Relaxed structures: Pm-3m LaAlO3(100) on Pna21 ZnGeN2(010)

4 cells of LaAlO3(100) on 2 of ZnGeN2(010), with [001] along [101]; the film is strained by +1.9% and −2.9% in the plane and +0.6% along its normal. The learned potential PET-MAD placed the film on the substrate, for up to three pairs of terminations. DFT then relaxed up to 6 Å on each side of the interface, with the rest of the substrate held and the rest of the film rigid, and the same atoms of each slab alone.

The interface (20 Al, 24 Ge, 20 La, 48 N, 60 O and 24 Zn atoms), relaxed in r2SCAN+rVV10:
196
Lattice="5.1819 5.4392 0 -5.1819 5.4392 0 0 0 51.2" pbc="T T F"
N -2.019 2.27 6.507
N -2.019 7.709 6.507
Zn -0.15 2.155 6.813
N -4.432 5.844 6.789
N 0.75 5.844 6.789
Zn -0.15 7.594 6.813
Ge -2.684 6.152 6.953
Ge 2.498 6.152 6.953
Zn -2.603 3.211 8.202
Zn 2.579 3.211 8.202
N -1.85 5.062 8.16
N 3.332 5.062 8.16
Ge 0.012 5.018 8.258
Ge 0.012 10.457 8.258
N 0.553 3.254 8.363
N 0.553 8.693 8.363
N -4.629 5.97 9.782
N 0.553 5.97 9.782
Ge -0.008 2.307 9.882
Zn -2.593 5.901 9.921
Zn 2.589 5.901 9.921
Ge -0.008 7.746 9.882
N -1.869 2.367 9.96
N -1.868 7.806 9.96
N 0.731 3.08 11.386
N 0.731 8.519 11.386
Ge -2.591 3.138 11.481
Ge 2.591 3.138 11.481
Zn 0.004 4.986 11.474
Zn 0.004 10.426 11.474
N -2.03 4.909 11.578
N 3.152 4.909 11.578
N -2.03 2.189 12.986
N -2.03 7.629 12.986
Zn 0.004 2.267 13.09
Ge -2.591 5.858 13.083
Ge 2.591 5.858 13.083
Zn 0.004 7.706 13.09
N -4.451 5.799 13.178
N 0.73 5.799 13.178
N -1.86 5.079 14.596
N 3.321 5.079 14.596
Zn -2.587 3.172 14.684
Zn 2.595 3.172 14.684
Ge 0 5.021 14.691
Ge 0 10.46 14.691
N 0.561 3.25 14.788
N 0.561 8.689 14.788
N -4.621 5.97 16.196
N 0.561 5.97 16.196
Ge 0 2.301 16.293
Zn -2.587 5.892 16.3
Zn 2.595 5.892 16.3
Ge 0 7.741 16.293
N -1.86 2.36 16.388
N -1.86 7.799 16.388
N 0.731 3.08 17.806
N 0.731 8.519 17.806
Ge -2.591 3.138 17.901
Ge 2.591 3.138 17.901
Zn 0.004 4.986 17.893
Zn 0.004 10.426 17.893
N -2.03 4.909 17.997
N 3.152 4.909 17.997
N -2.03 2.189 19.406
N -2.03 7.629 19.406
Zn 0.001 2.273 19.5
Ge -2.591 5.858 19.499
Ge 2.591 5.857 19.499
Zn 0.004 7.715 19.509
N -4.451 5.81 19.584
N 0.731 5.813 19.579
N -1.861 5.07 20.999
N 3.322 5.063 21
Zn -2.594 3.17 21.107
Zn 2.593 3.163 21.105
Ge -0.005 5.038 21.084
Ge -0.003 10.477 21.091
N 0.557 3.268 21.187
N 0.554 8.71 21.208
N -4.605 6.013 22.577
N 0.591 6.021 22.555
Ge -0.022 2.328 22.686
Zn -2.583 5.849 22.744
Zn 2.597 5.861 22.727
Ge -0.003 7.761 22.713
N -1.869 2.294 22.799
N -1.858 7.738 22.821
N 0.7 3.174 24.148
Ge 2.558 3.159 24.242
Zn -0.004 5.072 24.177
N 0.733 8.576 24.198
Zn 0.015 10.439 24.188
Ge -2.593 3.118 24.279
N -1.971 4.838 24.322
N 3.123 4.861 24.362
O 2.49 7.284 25.73
O -2.835 7.716 25.845
O -0.146 0.948 25.89
Al 0.547 2.556 26.011
Al 3.444 5.603 26.012
O -0.292 6.454 25.996
Al -1.784 5.241 26.137
Al 0.594 8.131 26.104
O -0.546 3.902 26.505
O -3.281 4.162 26.507
O -0.732 9.371 26.523
O 3.021 5.592 27.816
O 0.785 2.45 27.989
La -4.527 5.342 28.049
O -1.946 5.64 28.011
O 0.718 7.843 28.04
La -1.978 2.693 28.061
La 0.599 5.401 28.11
La -1.911 8.105 28.062
O -0.698 1.318 29.942
Al 0.663 2.617 29.92
O -3.203 3.979 29.903
O -0.619 4.042 29.871
O 1.98 3.992 29.906
O -0.624 9.499 29.859
Al -1.955 5.407 29.96
Al 3.224 5.394 29.978
O -0.665 6.757 30.022
Al 0.661 8.064 29.952
O -3.272 6.691 30.074
O 1.922 6.691 30.052
La -1.942 2.65 31.855
O 0.648 2.65 31.855
La -4.533 5.369 31.855
O -1.942 5.369 31.855
La 0.649 5.369 31.855
O 3.24 5.369 31.855
La -1.942 8.089 31.855
O 0.649 8.089 31.855
O -0.647 1.29 33.753
Al 0.648 2.65 33.753
O -3.238 4.009 33.753
O -0.647 4.009 33.753
O 1.944 4.009 33.753
Al -1.942 5.369 33.753
Al 3.24 5.369 33.753
O -3.238 6.729 33.753
O -0.647 6.729 33.753
O 1.944 6.729 33.753
Al 0.649 8.089 33.753
O -0.647 9.448 33.753
La -1.942 2.65 35.652
O 0.648 2.65 35.652
La -4.533 5.369 35.652
O -1.942 5.369 35.652
La 0.649 5.369 35.652
O 3.24 5.369 35.652
La -1.942 8.089 35.652
O 0.649 8.089 35.652
O -0.647 1.29 37.55
Al 0.648 2.65 37.55
O -3.238 4.009 37.55
O -0.647 4.009 37.55
O 1.944 4.009 37.55
Al -1.942 5.369 37.55
Al 3.24 5.369 37.55
O -3.238 6.729 37.55
O -0.647 6.729 37.55
O 1.944 6.729 37.55
Al 0.649 8.089 37.55
O -0.647 9.448 37.55
La -1.954 2.684 39.431
O 0.713 2.746 39.448
La -4.528 5.348 39.415
O -1.949 5.333 39.439
La 0.641 5.378 39.444
O 0.656 8.119 39.446
O 3.168 5.284 39.451
La -1.932 8.084 39.463
O -0.599 1.243 41.109
Al 0.65 2.634 41.331
O -3.291 4.061 41.347
Al 3.24 5.394 41.339
O -0.573 6.652 41.263
O -3.19 6.762 41.308
O 2.007 6.817 41.347
O -0.716 3.928 41.357
Al -1.924 5.399 41.372
Al 0.604 8.085 41.389
O -0.702 9.412 41.366
O 1.86 4.1 41.567
La -1.911 2.643 43.086
La -4.517 5.402 43.052
O 0.503 2.325 43.211
O 3.479 5.59 43.22
O -1.941 5.292 43.324
La 0.555 5.548 43.326
O 0.707 8.082 43.348
La 2.898 3.067 43.522
O 1.649 4.271 44.739

The strained slab of Pm-3m LaAlO3(100) alone (20 Al, 20 La and 60 O atoms), relaxed in r2SCAN+rVV10:
100
Lattice="5.1819 5.4392 0 -5.1819 5.4392 0 0 0 32" pbc="T T F"
O -3.237 4.015 6.725
O -0.434 4.033 6.685
O 1.928 6.584 6.719
O -3.22 6.884 6.719
O -0.858 9.433 6.685
Al -1.924 5.397 6.757
O -0.645 6.733 6.828
Al 0.631 8.073 6.757
Al 0.539 2.524 6.856
Al 3.352 5.503 6.856
O -0.645 1.294 6.999
La -1.97 2.72 8.593
O 0.799 2.843 8.612
O 3.091 5.183 8.612
La -4.503 5.311 8.596
O -1.971 5.32 8.61
La 0.613 5.426 8.589
La -1.906 8.043 8.59
O 0.679 8.147 8.61
O -0.648 1.296 10.391
Al 0.667 2.674 10.513
O -3.235 4.012 10.543
O -0.657 4.008 10.518
Al -1.946 5.367 10.532
Al 3.222 5.353 10.513
O -3.247 6.716 10.501
O -0.648 6.735 10.479
O 1.951 6.746 10.502
Al 0.655 8.099 10.532
O -0.63 9.463 10.517
O 1.948 4.011 10.642
La -1.941 2.654 12.412
O 0.649 2.654 12.412
La -4.532 5.374 12.412
O -1.941 5.374 12.412
La 0.649 5.373 12.412
O 3.24 5.373 12.412
La -1.941 8.093 12.412
O 0.649 8.093 12.412
O -0.646 1.294 14.311
Al 0.649 2.654 14.311
O -3.237 4.014 14.311
O -0.646 4.014 14.311
O 1.945 4.014 14.311
Al -1.941 5.374 14.311
Al 3.24 5.373 14.311
O -3.237 6.733 14.311
O -0.646 6.733 14.311
O 1.945 6.733 14.311
Al 0.649 8.093 14.311
O -0.646 9.453 14.311
La -1.941 2.654 16.209
O 0.649 2.654 16.209
La -4.532 5.374 16.209
O -1.941 5.374 16.209
La 0.649 5.373 16.209
O 3.24 5.373 16.209
La -1.941 8.093 16.209
O 0.649 8.093 16.209
O -0.646 1.294 18.108
Al 0.649 2.654 18.108
O -3.237 4.014 18.108
O -0.646 4.014 18.108
O 1.945 4.014 18.108
Al -1.941 5.374 18.108
Al 3.24 5.373 18.108
O -3.237 6.733 18.108
O -0.646 6.733 18.108
O 1.945 6.733 18.108
Al 0.649 8.093 18.108
O -0.646 9.453 18.108
La -1.953 2.689 19.989
O 0.714 2.75 20.006
O -1.948 5.337 19.997
O 3.169 5.288 20.008
La -4.527 5.353 19.972
La 0.642 5.382 20.002
La -1.931 8.088 20.02
O 0.657 8.123 20.004
O -0.598 1.247 21.666
O -0.572 6.656 21.821
Al 0.651 2.638 21.889
O -0.715 3.933 21.914
O -3.29 4.066 21.904
Al -1.923 5.403 21.929
Al 3.241 5.398 21.896
O -3.189 6.766 21.865
O 2.008 6.821 21.905
Al 0.605 8.09 21.947
O -0.701 9.416 21.923
O 1.861 4.104 22.125
La -1.91 2.648 23.644
La -4.516 5.406 23.61
O 0.504 2.329 23.768
O 3.48 5.594 23.777
O -1.94 5.296 23.881
La 0.556 5.552 23.884
O 0.708 8.086 23.906
La 2.899 3.071 24.079
O 1.65 4.276 25.297

The interface (20 Al, 24 Ge, 20 La, 48 N, 60 O and 24 Zn atoms), relaxed in r2SCAN+rVV10:
196
Lattice="5.1819 5.4392 0 -5.1819 5.4392 0 0 0 50.4" pbc="T T F"
N -2.019 2.27 6.608
N -2.019 7.709 6.608
Zn -0.15 2.155 6.914
N -4.432 5.844 6.89
N 0.75 5.844 6.89
Zn -0.15 7.594 6.914
Ge -2.684 6.152 7.054
Ge 2.498 6.152 7.054
Zn -2.603 3.211 8.304
Zn 2.579 3.211 8.304
N -1.85 5.062 8.261
N 3.332 5.062 8.261
Ge 0.012 5.018 8.359
Ge 0.012 10.457 8.359
N 0.553 3.254 8.464
N 0.553 8.693 8.464
N -4.629 5.97 9.884
N 0.553 5.97 9.884
Ge -0.008 2.307 9.983
Zn -2.593 5.901 10.023
Zn 2.589 5.901 10.023
Ge -0.008 7.746 9.983
N -1.869 2.367 10.061
N -1.868 7.806 10.061
N 0.731 3.08 11.487
N 0.731 8.519 11.487
Ge -2.591 3.138 11.582
Ge 2.591 3.138 11.582
Zn 0.004 4.986 11.575
Zn 0.004 10.426 11.575
N -2.03 4.909 11.679
N 3.152 4.909 11.679
N -2.03 2.189 13.087
N -2.03 7.629 13.087
Zn 0.004 2.267 13.191
Ge -2.591 5.858 13.184
Ge 2.591 5.858 13.184
Zn 0.004 7.706 13.191
N -4.451 5.799 13.279
N 0.73 5.799 13.279
N -1.86 5.079 14.697
N 3.321 5.079 14.697
Zn -2.587 3.172 14.785
Zn 2.595 3.172 14.785
Ge 0 5.021 14.792
Ge 0 10.46 14.792
N 0.561 3.25 14.889
N 0.561 8.689 14.889
N -4.621 5.97 16.297
N 0.561 5.97 16.297
Ge 0 2.301 16.394
Zn -2.587 5.892 16.401
Zn 2.595 5.892 16.401
Ge 0 7.741 16.394
N -1.86 2.36 16.489
N -1.86 7.799 16.489
N 0.731 3.08 17.907
N 0.731 8.519 17.907
Ge -2.591 3.138 18.002
Ge 2.591 3.138 18.002
Zn 0.004 4.986 17.995
Zn 0.004 10.426 17.995
N -2.03 4.909 18.099
N 3.152 4.909 18.099
N -2.03 2.189 19.507
N -2.03 7.629 19.507
Zn 0 2.269 19.612
Ge -2.587 5.855 19.607
Ge 2.593 5.861 19.604
Zn 0.003 7.708 19.607
N -4.448 5.809 19.698
N 0.731 5.799 19.709
Zn 2.562 3.2 21.146
N -1.861 5.054 21.107
N 3.328 5.088 21.111
Zn -2.573 3.149 21.231
Ge -0.009 5.025 21.218
Ge 0.005 10.459 21.201
N 0.531 3.253 21.328
N 0.579 8.691 21.293
N -4.602 5.984 22.714
N 0.564 5.981 22.738
N -1.884 7.782 22.744
Zn -2.562 5.878 22.836
Ge -0.033 7.749 22.789
Ge 0.007 2.304 22.85
Zn 2.588 5.833 22.864
N -1.857 2.274 22.983
Ge 2.654 3.088 24.313
N 0.701 8.591 24.269
Zn -0.121 10.443 24.279
N 0.776 3.042 24.375
Ge -2.66 3.201 24.363
Zn -0.077 4.99 24.351
N 3.135 4.835 24.524
N -2.026 4.864 24.474
O -1.542 7.356 25.284
O -2.504 2.634 26.162
O 0.129 0.227 26.62
La -2.537 5.757 26.645
O 0.188 5.524 26.654
La -0.005 8.3 26.678
La 0.03 2.9 26.794
La 2.636 5.58 26.755
O 2.32 3.163 26.881
O -1.289 4.253 28.525
O -1.298 7.002 28.512
Al 0.049 0.195 28.594
O -1.305 1.578 28.585
O -3.829 4.276 28.597
O 3.929 4.297 28.637
Al 0.024 5.651 28.601
O 1.301 7.072 28.586
O 1.279 1.593 28.723
Al -2.579 2.934 28.732
Al 2.58 2.966 28.665
O 1.301 4.345 28.895
O 0.003 0.205 30.53
O 2.668 2.894 30.549
La -2.577 5.683 30.528
O -0.065 5.735 30.523
La 2.615 5.651 30.54
La 0.002 8.379 30.534
O -2.554 2.936 30.552
La 0.028 2.93 30.553
Al 0.015 0.222 32.44
O -1.28 1.582 32.44
O 1.31 1.582 32.44
Al -2.576 2.942 32.44
Al 2.606 2.942 32.44
O -3.871 4.302 32.44
O -1.28 4.302 32.44
O 1.31 4.301 32.44
O 3.901 4.301 32.44
Al 0.015 5.661 32.44
O -1.28 7.021 32.44
O 1.31 7.021 32.44
O 0.015 0.222 34.339
O -2.576 2.942 34.339
La 0.015 2.942 34.339
O 2.606 2.942 34.339
La -2.576 5.661 34.339
O 0.015 5.661 34.339
La 2.606 5.661 34.339
La 0.015 8.381 34.339
Al 0.015 0.222 36.237
O -1.28 1.582 36.237
O 1.31 1.582 36.237
Al -2.576 2.942 36.237
Al 2.606 2.942 36.237
O -3.871 4.302 36.237
O -1.28 4.302 36.237
O 1.31 4.301 36.237
O 3.901 4.301 36.237
Al 0.015 5.661 36.237
O -1.28 7.021 36.237
O 1.31 7.021 36.237
O 0.015 0.222 38.136
O -2.576 2.942 38.136
La 0.015 2.942 38.136
O 2.606 2.942 38.136
La -2.576 5.661 38.136
O 0.015 5.661 38.136
La 2.606 5.661 38.136
La 0.015 8.381 38.136
O -1.283 7.017 39.895
Al 0.009 0.227 40.006
O -1.282 1.579 39.993
O 1.297 1.585 40.02
Al -2.571 2.934 40.005
Al 2.623 2.921 40.024
O -1.275 4.285 40.033
O 3.896 4.315 40.033
Al -0.002 5.679 40.024
O 1.324 7.016 40.019
O -3.873 4.299 40.055
O 1.309 4.298 40.136
O -0.015 0.271 41.922
O -2.547 2.888 41.922
La -0.016 2.878 41.936
La -2.617 5.609 41.938
La 2.638 5.733 41.939
O -0.133 5.843 41.916
O -2.427 8.193 41.917
La 0.056 8.44 41.94
O 1.309 4.301 43.541
Al 2.495 3.071 43.672
O -3.872 4.301 43.717
Al 0.124 5.534 43.671
Al 0.034 0.2 43.774
O -1.281 1.581 43.817
Al -2.596 2.964 43.774
O 3.919 4.157 43.818
O -1.299 4.449 43.818
O -3.666 6.999 43.844
O 1.104 7.042 43.843

The strained slab of Pm-3m LaAlO3(100) alone (20 Al, 20 La and 60 O atoms), relaxed in r2SCAN+rVV10:
100
Lattice="5.1819 5.4392 0 -5.1819 5.4392 0 0 0 32" pbc="T T F"
O -1.406 6.9 6.739
La -2.576 5.596 8.044
La -0.198 8.136 8.024
O 0.022 0.24 8.068
O -2.546 2.966 8.059
O 2.402 3.246 8.22
O 0.236 5.363 8.214
La 0.017 2.93 8.312
La 2.596 5.608 8.353
O -1.406 6.881 9.854
Al 0.041 0.18 10.022
Al -2.621 2.951 10.014
O 1.196 7.11 10.009
O -1.387 1.461 10.052
O 1.19 1.699 10.071
Al 2.592 2.95 10.087
O -1.17 4.148 10.103
O -3.751 4.416 10.135
Al 0.016 5.621 10.081
O -1.174 9.624 10.061
O 1.415 4.402 10.344
O -0.001 0.237 11.976
O 2.674 2.834 11.974
O -2.579 2.891 11.972
La 0.007 2.917 12.003
La -2.581 5.658 11.981
La 2.621 5.687 12.024
O -0.058 5.752 11.971
La 0.028 8.386 11.979
Al 0.016 0.216 13.886
O -1.28 1.576 13.886
O 1.311 1.576 13.886
Al -2.575 2.936 13.886
Al 2.607 2.936 13.886
O -3.871 4.295 13.886
O -1.28 4.295 13.886
O 1.311 4.295 13.886
O 3.902 4.295 13.886
Al 0.016 5.655 13.886
O -1.28 7.015 13.886
O 1.311 7.015 13.886
O 0.016 0.216 15.785
O -2.575 2.936 15.785
La 0.016 2.936 15.785
O 2.607 2.936 15.785
La -2.575 5.655 15.785
O 0.016 5.655 15.785
La 2.607 5.655 15.785
La 0.016 8.375 15.785
Al 0.016 0.216 17.683
O -1.28 1.576 17.683
O 1.311 1.576 17.683
Al -2.575 2.936 17.683
Al 2.607 2.936 17.683
O -3.871 4.295 17.683
O -1.28 4.295 17.683
O 1.311 4.295 17.683
O 3.902 4.295 17.683
Al 0.016 5.655 17.683
O -1.28 7.015 17.683
O 1.311 7.015 17.683
O 0.016 0.216 19.582
O -2.575 2.936 19.582
La 0.016 2.936 19.582
O 2.607 2.936 19.582
La -2.575 5.655 19.582
O 0.016 5.655 19.582
La 2.607 5.655 19.582
La 0.016 8.375 19.582
O -1.283 7.011 21.34
O -1.282 1.573 21.439
Al 0.009 0.221 21.452
O 1.297 1.579 21.466
Al -2.571 2.928 21.451
Al 2.623 2.915 21.47
O -3.872 4.293 21.501
O -1.274 4.279 21.479
O 3.896 4.309 21.479
Al -0.002 5.673 21.47
O 1.324 7.01 21.465
O 1.31 4.292 21.582
O -0.015 0.265 23.368
O -2.546 2.882 23.368
La -0.015 2.872 23.382
La -2.617 5.603 23.384
La 2.638 5.727 23.384
O -0.133 5.837 23.362
O -2.426 8.186 23.363
La 0.057 8.434 23.386
O 1.31 4.295 24.987
Al 2.496 3.065 25.118
Al 0.125 5.527 25.117
Al 0.034 0.194 25.22
Al -2.596 2.958 25.22
O -3.872 4.295 25.163
O -1.281 1.575 25.263
O 3.919 4.151 25.264
O -1.299 4.442 25.264
O -3.665 6.993 25.29
O 1.105 7.036 25.289

The interface (20 Al, 24 Ge, 20 La, 48 N, 60 O and 24 Zn atoms), relaxed in r2SCAN+rVV10:
196
Lattice="5.1819 5.4392 0 -5.1819 5.4392 0 0 0 50.4" pbc="T T F"
N 0.705 3.039 6.585
N 0.705 8.478 6.585
N -2.021 4.91 6.838
N 3.161 4.91 6.838
Zn -0.115 4.74 6.904
Zn -0.115 10.179 6.904
Ge -2.808 3.295 6.994
Ge 2.374 3.295 6.994
N -2.013 2.18 8.209
N -2.013 7.619 8.209
Zn -0.003 2.222 8.265
Ge -2.602 5.865 8.314
Ge 2.58 5.865 8.314
Zn -0.003 7.662 8.265
N -4.459 5.786 8.42
N 0.723 5.786 8.42
N -1.867 5.092 9.843
N 3.314 5.092 9.843
Zn -2.597 3.19 9.972
N 0.551 3.241 10.024
Zn 2.585 3.19 9.972
Ge -0.005 5.018 9.95
N 0.551 8.68 10.024
Ge -0.005 10.457 9.95
N -4.621 5.97 11.442
N 0.561 5.97 11.442
Ge 0 2.301 11.539
Zn -2.587 5.892 11.546
Zn 2.595 5.892 11.546
Ge 0 7.741 11.539
N -1.86 2.36 11.634
N -1.86 7.799 11.634
Ge -2.591 3.138 13.147
N 0.731 3.08 13.052
Ge 2.591 3.138 13.147
Zn 0.004 4.986 13.139
N 0.731 8.519 13.052
Zn 0.004 10.426 13.139
N -2.03 4.909 13.243
N 3.152 4.909 13.243
N -2.03 2.189 14.652
Ge -2.591 5.858 14.748
Ge 2.591 5.858 14.748
N -2.03 7.629 14.652
Zn 0.004 2.267 14.756
N -4.451 5.799 14.844
N 0.73 5.799 14.844
Zn 0.004 7.706 14.756
Zn -2.587 3.172 16.349
Zn 2.595 3.172 16.349
N -1.86 5.079 16.262
N 3.321 5.079 16.262
Ge 0 5.021 16.357
Ge 0 10.46 16.357
N 0.561 3.25 16.453
N 0.561 8.689 16.453
N -4.621 5.97 17.862
N 0.561 5.97 17.862
Ge 0 2.301 17.958
Zn -2.587 5.892 17.966
Zn 2.595 5.892 17.966
Ge 0 7.741 17.958
N -1.86 2.36 18.054
N -1.86 7.799 18.054
N 0.731 3.08 19.471
N 0.731 8.519 19.471
Ge -2.591 3.129 19.571
Ge 2.587 3.134 19.566
Zn 0.004 4.98 19.563
Zn 0.005 10.424 19.558
N -2.028 4.901 19.66
N 3.152 4.903 19.656
N -2.019 2.184 21.067
Ge -2.598 5.854 21.15
N -2.052 7.623 21.07
Zn -0.025 7.678 21.123
Zn 0.011 2.291 21.199
N -4.455 5.827 21.245
Ge 2.593 5.856 21.154
N 0.732 5.782 21.274
N -1.862 5.067 22.678
N 3.332 5.05 22.658
N 0.547 8.683 22.73
Ge 0.017 10.449 22.747
Zn -2.615 3.169 22.8
Zn 2.605 3.162 22.82
Ge -0.003 5.052 22.815
N 0.577 3.296 22.969
Zn 2.513 5.945 24.207
N -4.614 5.986 24.238
Zn -2.638 6.033 24.222
Ge -0.117 2.246 24.337
N 0.544 6.016 24.325
Ge -0.014 7.822 24.288
N -1.904 2.286 24.422
N -1.829 7.82 24.491
O 0.921 8.96 25.319
O 0.282 2.598 26.131
O 2.697 5.209 26.65
O -2.4 5.299 26.692
La 2.542 7.957 26.697
La 0.117 10.639 26.651
La 0.089 5.165 26.759
La -2.439 7.915 26.813
O -0.084 7.453 26.909
O 1.324 9.258 28.527
O -1.231 3.738 28.555
O 1.329 3.794 28.597
Al -2.522 5.159 28.617
Al 2.688 5.175 28.603
O 3.997 6.536 28.6
O -3.833 6.557 28.571
O -1.238 9.214 28.638
Al 0.057 7.819 28.686
Al 0.065 2.435 28.759
O 1.393 6.494 28.767
O -1.247 6.468 28.928
O -2.59 5.043 30.538
O 2.688 5.108 30.545
La 0.07 10.549 30.544
O 0.076 2.443 30.572
La 0.079 5.15 30.559
La -2.506 7.879 30.572
O 0.107 7.942 30.569
La 2.648 7.862 30.56
Al 0.071 2.418 32.458
O -1.224 3.778 32.458
O 1.367 3.778 32.458
Al -2.52 5.138 32.458
Al 2.662 5.138 32.458
O -3.815 6.498 32.458
O -1.224 6.498 32.458
O 1.367 6.498 32.458
O 3.958 6.498 32.458
Al 0.071 7.858 32.458
O -1.224 9.217 32.458
O 1.367 9.217 32.458
O 0.071 2.418 34.357
O -2.52 5.138 34.357
La 0.071 5.138 34.357
O 2.662 5.138 34.357
La -2.52 7.858 34.357
O 0.071 7.858 34.357
La 2.662 7.858 34.357
La 0.071 10.577 34.357
Al 0.071 2.418 36.255
O -1.224 3.778 36.255
O 1.367 3.778 36.255
Al -2.52 5.138 36.255
Al 2.662 5.138 36.255
O -3.815 6.498 36.255
O -1.224 6.498 36.255
O 1.367 6.498 36.255
O 3.958 6.498 36.255
Al 0.071 7.858 36.255
O -1.224 9.217 36.255
O 1.367 9.217 36.255
O 0.071 2.418 38.154
O -2.52 5.138 38.154
La 0.071 5.138 38.154
O 2.662 5.138 38.154
La -2.52 7.858 38.154
O 0.071 7.858 38.154
La 2.662 7.858 38.154
La 0.071 10.577 38.154
O 1.37 9.213 39.912
Al 0.077 2.423 40.024
O -1.21 3.782 40.038
O 1.369 3.776 40.011
Al -2.536 5.117 40.042
Al 2.658 5.13 40.023
Al 0.089 7.875 40.042
O -1.237 9.212 40.037
O -3.809 6.512 40.051
O 1.361 6.481 40.051
O 3.959 6.495 40.073
O -1.223 6.495 40.154
O 0.102 2.467 41.94
O -2.669 4.95 41.935
O 2.633 5.085 41.94
O 0.22 8.04 41.934
La 0.102 5.074 41.954
La 2.704 7.806 41.956
La -2.551 7.929 41.956
La 0.03 10.636 41.958
O -1.223 6.497 43.559
Al -2.409 5.267 43.69
O 3.959 6.497 43.734
Al -0.038 7.73 43.689
Al 0.053 2.397 43.792
O 1.368 3.778 43.835
Al 2.683 5.16 43.792
O -3.832 6.353 43.836
O 1.386 6.645 43.836
O -1.43 3.756 43.862
O -1.018 9.238 43.861
